Relaxed structures from a DFT study of Ge on Mo's site at the 1/2⟨111⟩ 71° mixed dislocation in Mo (Im-3m)

They can include metastable forms and reference structures, such as a clean host or a free molecule. Learned potentials proposed many of the starting structures, and made any amorphous part.

The defect in the dipole's cell (GeMo608), relaxed in PBEsol with the first 420 atoms held:
609
Lattice="37.2058 0 -0.4518 1.2365 31.0146 0.4354 0 0 8.1315" pbc="T T T"
Mo 36.503 13.11 -0.17
Mo 28.993 4.07 -0.117
Mo 36.82 4.25 -0.085
Mo 21.181 4.267 -0.144
Mo 25.13 6.333 -0.12
Mo 32.86 6.316 -0.112
Mo 17.371 6.608 -0.111
Mo 28.992 8.49 -0.117
Mo 36.648 8.634 -0.127
Mo 21.357 8.67 -0.1
Mo 32.789 10.741 -0.128
Mo 25.204 10.775 -0.101
Mo 28.992 12.929 -0.115
Mo 21.506 13.174 -0.055
Mo 13.905 9.036 0.001
Mo 17.725 11.089 -0.047
Mo 14.124 13.567 0.037
Mo 17.855 15.637 0.018
Mo 10.41 11.468 0.111
Mo 10.399 15.875 0.106
Mo 6.924 9.01 0.228
Mo 6.688 13.537 0.182
Mo 2.95 15.581 0.2
Mo 3.434 6.584 0.337
Mo 3.089 11.046 0.273
Mo 3.693 2.279 0.429
Mo 7.634 4.643 0.438
Mo 38.205 30.953 0.424
Mo 7.77 0.3 0.521
Mo 15.705 0.194 0.643
Mo 11.747 2.535 0.604
Mo 19.779 2.158 0.719
Mo 15.888 4.507 0.737
Mo 11.963 6.821 0.708
Mo 35.222 15.301 0.719
Mo 35.569 2.031 0.842
Mo 31.592 4.093 0.797
Mo 23.794 4.17 0.767
Mo 27.705 6.286 0.785
Mo 35.445 6.386 0.794
Mo 19.969 6.503 0.786
Mo 31.546 8.502 0.784
Mo 23.896 8.584 0.795
Mo 16.336 8.886 0.841
Mo 27.727 10.72 0.792
Mo 35.31 10.815 0.764
Mo 20.198 10.967 0.831
Mo 31.505 12.939 0.774
Mo 23.987 13.062 0.827
Mo 16.582 13.432 0.902
Mo 20.321 15.509 0.894
Mo 5.072 28.987 0.946
Mo 9.275 9.206 1.041
Mo 12.848 11.391 0.952
Mo 9.16 13.642 1.036
Mo 12.898 15.846 0.98
Mo 16.654 17.957 0.961
Mo 9.136 18.08 1.014
Mo 5.331 20.204 1.024
Mo 12.914 20.298 0.997
Mo 16.745 22.435 0.993
Mo 9.094 22.517 1.004
Mo 5.196 24.632 0.994
Mo 12.935 24.733 1.003
Mo 16.847 26.849 1.021
Mo 9.049 26.926 0.991
Mo 12.955 29.146 1.013
Mo 5.542 11.198 1.137
Mo 5.418 15.718 1.07
Mo 1.664 17.777 1.082
Mo 6.079 6.699 1.244
Mo 1.978 8.735 1.219
Mo 1.771 13.242 1.159
Mo 2.253 4.361 1.279
Mo 2.436 0.066 1.365
Mo 6.379 2.417 1.367
Mo 10.411 0.344 1.469
Mo 10.405 4.759 1.465
Mo 18.37 0.067 1.57
Mo 14.434 2.425 1.569
Mo 37.691 15.438 1.589
Mo 26.396 4.1 1.68
Mo 34.199 4.157 1.712
Mo 18.549 4.379 1.656
Mo 30.28 6.28 1.691
Mo 22.553 6.41 1.687
Mo 14.726 6.717 1.691
Mo 26.442 8.519 1.693
Mo 34.1 8.553 1.686
Mo 18.83 8.77 1.719
Mo 30.258 10.707 1.687
Mo 22.694 10.862 1.719
Mo 26.483 12.975 1.71
Mo 34.012 13.005 1.66
Mo 15.277 11.234 1.798
Mo 19.039 13.299 1.776
Mo 19.135 17.845 1.843
Mo 11.562 9.219 1.891
Mo 11.65 13.653 1.893
Mo 7.902 15.827 1.942
Mo 15.384 15.757 1.855
Mo 11.649 18.09 1.903
Mo 15.437 20.244 1.889
Mo 7.852 20.278 1.916
Mo 3.993 22.384 1.915
Mo 11.648 22.529 1.905
Mo 7.78 24.703 1.9
Mo 15.511 24.686 1.909
Mo 3.821 26.769 1.873
Mo 11.648 26.949 1.905
Mo 7.714 29.086 1.871
Mo 15.577 29.082 1.937
Mo 7.973 11.368 1.982
Mo 4.231 13.387 2.03
Mo 4.138 17.908 1.959
Mo 0.83 6.478 2.149
Mo 4.482 8.855 2.097
Mo 0.609 10.919 2.105
Mo 1.02 2.149 2.216
Mo 4.919 4.491 2.198
Mo 8.834 6.815 2.218
Mo 5.109 0.192 2.293
Mo 9.07 2.532 2.331
Mo 13.05 0.301 2.416
Mo 17.114 2.289 2.507
Mo 13.177 4.653 2.495
Mo 36.503 13.11 2.54
Mo 28.993 4.07 2.593
Mo 36.82 4.25 2.625
Mo 21.181 4.267 2.567
Mo 25.13 6.333 2.59
Mo 32.86 6.316 2.599
Mo 17.371 6.608 2.6
Mo 28.992 8.49 2.594
Mo 36.648 8.634 2.584
Mo 21.357 8.67 2.61
Mo 32.789 10.741 2.583
Mo 25.204 10.775 2.61
Mo 28.992 12.929 2.596
Mo 13.905 9.036 2.712
Mo 17.725 11.089 2.663
Mo 21.506 13.174 2.656
Mo 14.124 13.567 2.748
Mo 17.855 15.637 2.729
Mo 2.414 28.87 2.735
Mo 10.41 11.467 2.822
Mo 10.399 15.875 2.816
Mo 6.629 18.014 2.839
Mo 14.158 18.044 2.789
Mo 2.826 20.1 2.846
Mo 17.947 20.157 2.78
Mo 10.383 20.311 2.812
Mo 6.541 22.465 2.813
Mo 14.199 22.5 2.805
Mo 2.604 24.541 2.802
Mo 10.36 24.739 2.807
Mo 6.441 26.862 2.786
Mo 14.244 26.919 2.819
Mo 10.339 29.147 2.796
Mo 6.924 9.01 2.939
Mo 6.688 13.537 2.893
Mo 2.95 15.581 2.911
Mo 18.212 28.98 2.86
Mo 3.434 6.584 3.047
Mo 3.089 11.046 2.983
Mo 3.693 2.279 3.139
Mo 7.634 4.643 3.148
Mo 38.205 30.953 3.135
Mo 7.77 0.3 3.232
Mo 11.747 2.535 3.315
Mo 15.705 0.194 3.353
Mo 19.779 2.158 3.43
Mo 15.888 4.507 3.448
Mo 11.963 6.821 3.419
Mo 35.222 15.301 3.429
Mo 31.592 4.093 3.508
Mo 23.794 4.17 3.477
Mo 27.705 6.286 3.495
Mo 35.445 6.386 3.505
Mo 19.969 6.503 3.497
Mo 31.546 8.502 3.495
Mo 23.896 8.584 3.505
Mo 27.727 10.72 3.502
Mo 35.31 10.815 3.475
Mo 20.198 10.967 3.542
Mo 31.505 12.939 3.485
Mo 23.987 13.062 3.537
Mo 35.569 2.031 3.553
Mo 16.336 8.886 3.552
Mo 16.582 13.432 3.612
Mo 20.321 15.509 3.605
Mo 12.848 11.391 3.662
Mo 9.16 13.642 3.746
Mo 12.898 15.846 3.691
Mo 16.654 17.957 3.672
Mo 9.136 18.08 3.725
Mo 5.331 20.204 3.735
Mo 12.914 20.298 3.707
Mo 16.745 22.435 3.704
Mo 9.094 22.517 3.714
Mo 5.196 24.632 3.704
Mo 12.935 24.733 3.714
Mo 16.847 26.849 3.732
Mo 9.049 26.926 3.701
Mo 5.072 28.987 3.657
Mo 12.955 29.146 3.724
Mo 9.274 9.205 3.752
Mo 5.542 11.198 3.848
Mo 5.418 15.718 3.78
Mo 1.664 17.777 3.792
Mo 1.978 8.735 3.929
Mo 1.771 13.242 3.869
Mo 2.253 4.361 3.99
Mo 6.079 6.699 3.954
Mo 2.436 0.066 4.075
Mo 6.379 2.417 4.078
Mo 10.411 0.344 4.179
Mo 10.405 4.759 4.176
Mo 18.37 0.067 4.28
Mo 14.434 2.425 4.279
Mo 37.691 15.438 4.299
Mo 26.396 4.1 4.39
Mo 34.199 4.157 4.423
Mo 18.549 4.379 4.367
Mo 30.28 6.28 4.402
Mo 22.553 6.41 4.398
Mo 14.726 6.717 4.402
Mo 26.442 8.519 4.404
Mo 34.1 8.553 4.396
Mo 18.83 8.77 4.429
Mo 30.258 10.707 4.397
Mo 22.694 10.862 4.429
Mo 26.483 12.975 4.42
Mo 34.012 13.005 4.37
Mo 15.277 11.234 4.509
Mo 19.039 13.299 4.487
Mo 11.562 9.219 4.602
Mo 11.65 13.653 4.603
Mo 15.384 15.757 4.565
Mo 19.135 17.845 4.553
Mo 11.649 18.09 4.613
Mo 15.437 20.244 4.6
Mo 7.852 20.278 4.627
Mo 3.993 22.384 4.626
Mo 11.648 22.529 4.616
Mo 7.78 24.703 4.61
Mo 15.511 24.686 4.619
Mo 3.821 26.769 4.584
Mo 11.648 26.949 4.616
Mo 7.714 29.086 4.581
Mo 15.577 29.082 4.647
Mo 7.973 11.368 4.693
Mo 4.231 13.387 4.741
Mo 7.902 15.827 4.653
Mo 4.138 17.908 4.669
Mo 4.482 8.855 4.808
Mo 0.609 10.919 4.816
Mo 1.02 2.149 4.926
Mo 4.919 4.491 4.909
Mo 0.83 6.478 4.86
Mo 8.834 6.815 4.928
Mo 5.109 0.192 5.004
Mo 9.07 2.532 5.041
Mo 13.05 0.301 5.126
Mo 17.114 2.289 5.218
Mo 13.177 4.653 5.205
Mo 28.993 4.07 5.304
Mo 36.82 4.25 5.336
Mo 21.181 4.267 5.277
Mo 25.13 6.333 5.301
Mo 32.86 6.316 5.309
Mo 17.371 6.608 5.31
Mo 28.992 8.49 5.304
Mo 36.648 8.634 5.294
Mo 21.357 8.67 5.321
Mo 32.788 10.741 5.293
Mo 25.204 10.775 5.32
Mo 28.992 12.929 5.307
Mo 36.503 13.11 5.251
Mo 13.905 9.036 5.422
Mo 17.725 11.089 5.374
Mo 21.506 13.174 5.366
Mo 17.855 15.637 5.439
Mo 2.414 28.87 5.445
Mo 10.41 11.467 5.532
Mo 14.124 13.567 5.459
Mo 10.399 15.875 5.527
Mo 14.158 18.044 5.5
Mo 17.947 20.157 5.49
Mo 10.383 20.311 5.522
Mo 6.541 22.465 5.524
Mo 14.199 22.5 5.516
Mo 2.604 24.541 5.512
Mo 10.36 24.739 5.518
Mo 6.441 26.862 5.497
Mo 14.244 26.919 5.529
Mo 10.339 29.147 5.507
Mo 6.924 9.01 5.649
Mo 6.688 13.537 5.603
Mo 2.95 15.581 5.621
Mo 6.629 18.014 5.55
Mo 2.826 20.1 5.556
Mo 18.212 28.98 5.57
Mo 3.089 11.046 5.694
Mo 3.693 2.279 5.85
Mo 3.434 6.584 5.758
Mo 38.205 30.953 5.845
Mo 7.77 0.3 5.942
Mo 7.634 4.642 5.859
Mo 11.747 2.535 6.025
Mo 15.705 0.194 6.064
Mo 19.779 2.158 6.14
Mo 11.963 6.821 6.129
Mo 35.222 15.301 6.14
Mo 31.592 4.093 6.218
Mo 23.794 4.17 6.188
Mo 15.888 4.507 6.158
Mo 27.705 6.286 6.206
Mo 35.445 6.386 6.215
Mo 19.969 6.503 6.207
Mo 31.546 8.502 6.205
Mo 23.896 8.584 6.216
Mo 27.727 10.72 6.213
Mo 35.31 10.815 6.185
Mo 31.505 12.939 6.195
Mo 23.987 13.062 6.248
Mo 35.569 2.031 6.263
Mo 16.336 8.886 6.262
Mo 20.198 10.967 6.252
Mo 16.582 13.432 6.323
Mo 20.321 15.509 6.315
Mo 12.848 11.39 6.373
Mo 12.898 15.846 6.401
Mo 16.654 17.957 6.382
Mo 9.136 18.08 6.435
Mo 5.331 20.204 6.445
Mo 12.914 20.298 6.418
Mo 16.745 22.435 6.415
Mo 9.094 22.517 6.425
Mo 5.196 24.632 6.415
Mo 12.935 24.733 6.424
Mo 16.847 26.849 6.442
Mo 9.049 26.926 6.412
Mo 5.072 28.987 6.367
Mo 12.955 29.146 6.434
Mo 9.274 9.206 6.463
Mo 9.16 13.642 6.457
Mo 5.418 15.718 6.491
Mo 1.664 17.777 6.503
Mo 1.978 8.735 6.64
Mo 5.542 11.198 6.558
Mo 1.771 13.242 6.58
Mo 2.253 4.361 6.7
Mo 6.079 6.699 6.665
Mo 2.436 0.066 6.786
Mo 6.379 2.417 6.789
Mo 10.411 0.344 6.89
Mo 10.405 4.758 6.887
Mo 18.37 0.067 6.991
Mo 14.434 2.425 6.99
Mo 37.691 15.438 7.009
Mo 26.396 4.1 7.101
Mo 34.199 4.157 7.134
Mo 18.549 4.379 7.078
Mo 30.28 6.28 7.113
Mo 22.553 6.41 7.109
Mo 14.726 6.717 7.113
Mo 26.442 8.519 7.115
Mo 34.1 8.553 7.107
Mo 18.83 8.77 7.14
Mo 30.258 10.707 7.108
Mo 22.694 10.862 7.14
Mo 26.483 12.975 7.131
Mo 34.012 13.005 7.081
Mo 15.277 11.234 7.22
Mo 19.039 13.299 7.198
Mo 11.562 9.219 7.313
Mo 11.65 13.653 7.314
Mo 15.384 15.757 7.276
Mo 19.135 17.845 7.264
Mo 11.649 18.09 7.324
Mo 15.437 20.244 7.311
Mo 7.852 20.278 7.338
Mo 3.993 22.384 7.337
Mo 11.648 22.529 7.327
Mo 7.78 24.703 7.321
Mo 15.511 24.686 7.33
Mo 3.821 26.769 7.295
Mo 11.648 26.949 7.327
Mo 7.714 29.086 7.292
Mo 7.973 11.368 7.404
Mo 7.902 15.827 7.364
Mo 4.138 17.908 7.38
Mo 15.577 29.082 7.358
Mo 4.482 8.855 7.519
Mo 0.609 10.919 7.527
Mo 4.231 13.387 7.452
Mo 1.02 2.149 7.637
Mo 4.919 4.491 7.62
Mo 0.83 6.478 7.571
Mo 8.834 6.815 7.639
Mo 5.109 0.192 7.715
Mo 13.05 0.301 7.837
Mo 9.07 2.532 7.752
Mo 17.114 2.289 7.929
Mo 13.177 4.653 7.916
Mo 14.158 18.044 8.211
Mo 17.947 20.157 8.201
Mo 10.383 20.311 8.233
Mo 6.541 22.465 8.235
Mo 14.199 22.5 8.227
Mo 2.604 24.541 8.223
Mo 10.36 24.739 8.229
Mo 6.441 26.862 8.208
Mo 14.244 26.919 8.24
Mo 2.414 28.87 8.156
Mo 10.339 29.147 8.218
Mo 6.629 18.014 8.261
Mo 2.826 20.1 8.267
Mo 18.212 28.98 8.281
Mo 32.737 15.197 -0.157
Mo 25.065 1.933 -0.144
Mo 32.928 1.936 -0.079
Mo 25.259 15.261 -0.069
Mo 21.6 17.715 0.009
Mo 25.351 19.762 -0.021
Mo 21.801 22.246 0.067
Mo 25.891 24.275 0.104
Mo 22.096 26.637 0.137
Mo 26.218 28.577 0.236
Mo 22.276 30.948 0.223
Mo 30.297 26.286 0.328
Mo 30.233 30.67 0.33
Mo 34.269 28.608 0.427
Mo 34.586 24.319 0.543
Mo 35.095 19.823 0.647
Mo 31.475 17.389 0.746
Mo 31.368 21.802 0.719
Mo 27.685 1.871 0.78
Mo 27.744 15.175 0.805
Mo 27.793 19.644 0.821
Mo 24.059 17.58 0.883
Mo 24.278 22.114 0.937
Mo 20.438 20.049 0.955
Mo 1.458 22.283 1.021
Mo 20.673 24.517 1.002
Mo 1.186 26.658 0.961
Ge 28.743 24.224 1.148
Mo 24.757 26.5 1.061
Mo 20.865 28.86 1.072
Mo 28.903 28.477 1.205
Mo 24.942 30.816 1.154
Mo 32.872 30.721 1.272
Mo 33.034 26.389 1.363
Mo 36.952 28.744 1.362
Mo 37.551 19.972 1.514
Mo 33.715 22.01 1.547
Mo 37.211 24.435 1.452
Mo 22.429 2.037 1.642
Mo 33.948 17.487 1.602
Mo 30.301 1.873 1.706
Mo 30.241 15.149 1.679
Mo 26.518 17.454 1.744
Mo 30.216 19.579 1.667
Mo 22.785 15.378 1.767
Mo 22.907 19.921 1.832
Mo 26.686 21.947 1.771
Mo 19.281 22.35 1.889
Mo 23.261 24.403 1.906
Mo 19.461 26.753 1.933
Mo 23.535 28.722 2
Mo 27.461 26.366 2.062
Mo 27.594 30.708 2.093
Mo 31.586 28.493 2.184
Mo 35.534 30.83 2.209
Mo 31.883 24.2 2.3
Mo 35.733 26.533 2.303
Mo 36.158 22.163 2.398
Mo 36.408 17.632 2.468
Mo 32.662 19.655 2.509
Mo 25.066 1.933 2.566
Mo 32.927 1.934 2.63
Mo 32.736 15.198 2.554
Mo 25.259 15.261 2.642
Mo 28.991 17.376 2.598
Mo 29.061 21.899 2.559
Mo 21.6 17.716 2.72
Mo 25.359 19.782 2.688
Mo 21.801 22.246 2.779
Mo 25.907 24.283 2.819
Mo 18.089 24.61 2.812
Mo 22.096 26.637 2.848
Mo 26.211 28.588 2.949
Mo 22.274 30.95 2.932
Mo 30.232 30.671 3.042
Mo 30.267 26.261 3.053
Mo 34.269 28.61 3.139
Mo 34.568 24.323 3.253
Mo 35.093 19.822 3.357
Mo 31.353 21.824 3.441
Mo 27.685 1.87 3.491
Mo 27.744 15.176 3.515
Mo 31.476 17.387 3.456
Mo 27.795 19.637 3.535
Mo 24.058 17.578 3.593
Mo 20.438 20.05 3.666
Mo 24.283 22.119 3.657
Mo 1.457 22.282 3.731
Mo 20.67 24.517 3.714
Mo 1.186 26.658 3.672
Mo 24.762 26.496 3.774
Mo 20.866 28.859 3.783
Mo 28.699 24.222 3.854
Mo 28.902 28.474 3.915
Mo 24.94 30.819 3.867
Mo 32.874 30.723 3.985
Mo 33.032 26.388 4.076
Mo 36.952 28.742 4.073
Mo 37.55 19.972 4.225
Mo 37.212 24.435 4.162
Mo 33.949 17.486 4.313
Mo 33.71 22.013 4.257
Mo 30.3 1.875 4.415
Mo 22.432 2.033 4.352
Mo 30.241 15.15 4.39
Mo 30.218 19.58 4.368
Mo 22.786 15.379 4.478
Mo 26.517 17.454 4.453
Mo 22.911 19.922 4.54
Mo 26.712 21.964 4.473
Mo 19.28 22.348 4.599
Mo 23.272 24.404 4.61
Mo 19.46 26.754 4.643
Mo 23.536 28.724 4.709
Mo 27.471 26.355 4.757
Mo 27.594 30.708 4.805
Mo 31.574 28.479 4.889
Mo 35.537 30.831 4.918
Mo 31.853 24.201 4.999
Mo 35.729 26.53 5.012
Mo 36.158 22.164 5.107
Mo 36.408 17.632 5.178
Mo 32.658 19.661 5.22
Mo 25.066 1.934 5.278
Mo 32.925 1.933 5.342
Mo 32.737 15.196 5.264
Mo 28.993 17.372 5.309
Mo 29.053 21.803 5.297
Mo 25.258 15.258 5.352
Mo 21.599 17.716 5.431
Mo 25.358 19.771 5.399
Mo 21.799 22.248 5.49
Mo 25.92 24.286 5.536
Mo 18.088 24.61 5.523
Mo 22.099 26.634 5.559
Mo 22.273 30.949 5.644
Mo 26.225 28.566 5.665
Mo 30.266 26.256 5.765
Mo 30.234 30.669 5.753
Mo 34.267 28.61 5.851
Mo 34.575 24.32 5.968
Mo 35.093 19.822 6.067
Mo 27.686 1.87 6.201
Mo 27.744 15.176 6.225
Mo 31.477 17.387 6.166
Mo 27.791 19.634 6.249
Mo 31.349 21.832 6.157
Mo 24.057 17.577 6.302
Mo 20.439 20.05 6.376
Mo 24.285 22.118 6.356
Mo 1.458 22.282 6.442
Mo 20.669 24.516 6.423
Mo 1.186 26.658 6.383
Mo 28.719 24.195 6.549
Mo 24.759 26.499 6.484
Mo 20.865 28.858 6.493
Mo 28.902 28.477 6.624
Mo 24.943 30.815 6.575
Mo 32.876 30.726 6.691
Mo 33.028 26.38 6.782
Mo 36.952 28.743 6.782
Mo 37.55 19.973 6.935
Mo 37.213 24.435 6.871
Mo 33.949 17.486 7.023
Mo 33.716 22.01 6.964
Mo 30.301 1.873 7.127
Mo 22.431 2.035 7.064
Mo 30.241 15.149 7.101
Mo 30.218 19.57 7.085
Mo 22.785 15.378 7.189
Mo 26.519 17.451 7.164
Mo 26.692 21.946 7.176
Mo 22.908 19.919 7.25
Mo 19.281 22.35 7.31
Mo 23.276 24.407 7.326
Mo 19.461 26.753 7.354
Mo 23.535 28.722 7.42
Mo 27.497 26.321 7.478
Mo 27.595 30.707 7.515
Mo 31.582 28.489 7.605
Mo 35.536 30.831 7.63
Mo 31.871 24.192 7.722
Mo 35.732 26.533 7.723
Mo 36.161 22.162 7.818
Mo 36.408 17.633 7.888
Mo 32.659 19.661 7.929
Mo 28.991 17.374 8.021
Mo 29.031 21.88 8.026
Mo 18.087 24.61 8.234
